Relaxed crystal structures

MgIn2As2 (P63/mmc), relaxed in HSE06:
{"group": "P6_3/mmc", "cell": {"a": 4.066, "c": 17.342}, "sites": [["Mg", "2a", 0, 0, 0], ["In", "4f", "2/3", "1/3", 0.1689], ["As", "4f", "1/3", "2/3", 0.0932]]}

In4GaAs5 (I-4), relaxed in HSE06:
{"group": "I-4", "cell": {"a": 9.514, "c": 6.023}, "sites": [["Ga", "2a", 0, 0, 0], ["In", "8g", 0.2037, 0.3992, -0.0006], ["As", "8g", 0.0943, 0.1917, 0.2352], ["As", "2d", 0, 0.5, 0.75]]}

In4AlAs5 (R3m), relaxed in HSE06:
{"group": "R3m", "cell": {"a": 4.258, "c": 52.206}, "sites": [["Al", "3a", 0, 0, 0], ["In", "3a", 0, 0, 0.2007], ["In", "3a", 0, 0, 0.3979], ["In", "3a", 0, 0, 0.6022], ["In", "3a", 0, 0, 0.7993], ["As", "3a", 0, 0, 0.047], ["As", "3a", 0, 0, 0.2512], ["As", "3a", 0, 0, 0.4484], ["As", "3a", 0, 0, 0.6531], ["As", "3a", 0, 0, 0.8498]]}

In4GaAs5 (I-4), relaxed in HSEsol:
{"group": "I-4", "cell": {"a": 9.418, "c": 5.966}, "sites": [["Ga", "2a", 0, 0, 0], ["In", "8g", 0.2037, 0.3993, -0.0005], ["As", "8g", 0.0944, 0.1916, 0.235], ["As", "2d", 0, 0.5, 0.75]]}

In4GaAs5 (C2), relaxed in HSE06:
{"group": "C2", "cell": {"a": 13.437, "b": 6.021, "c": 13.488, "beta": 89.88}, "sites": [["Ga", "4c", 0.1505, 0.25, 0.0471], ["In", "4c", 0.4492, 0.2477, 0.1424], ["In", "4c", 0.2488, 0.7454, 0.2416], ["In", "4c", 0.0496, 0.2441, 0.3459], ["In", "4c", 0.3491, 0.2434, 0.4495], ["As", "2a", 0, 0.029, 0], ["As", "4c", 0.2941, 0.002, 0.0885], ["As", "4c", 0.1001, 0.4846, 0.1896], ["As", "4c", 0.3985, 0.4914, 0.2965], ["As", "4c", 0.1996, -0.0107, 0.3965], ["As", "2b", 0, 0.4909, 0.5]]}

In4GaAs5 (P21), relaxed in HSE06:
{"group": "P2_1", "cell": {"a": 7.355, "b": 6.979, "c": 11.234, "beta": 109.06}, "sites": [["Ga", "2a", 0.9316, 0, 0.2004], ["In", "2a", 0.5305, 0.0017, 0.3967], ["In", "2a", 0.1308, 0.0011, 0.5986], ["In", "2a", 0.7427, 0.0006, 0.8062], ["In", "2a", 0.3299, 0.0007, -0.0005], ["As", "2a", 0.9305, 0.3554, 0.2012], ["As", "2a", 0.5287, 0.3796, 0.3972], ["As", "2a", 0.1324, 0.3804, 0.6103], ["As", "2a", 0.7531, 0.3801, 0.8012], ["As", "2a", 0.3229, 0.3806, -0.0118]]}
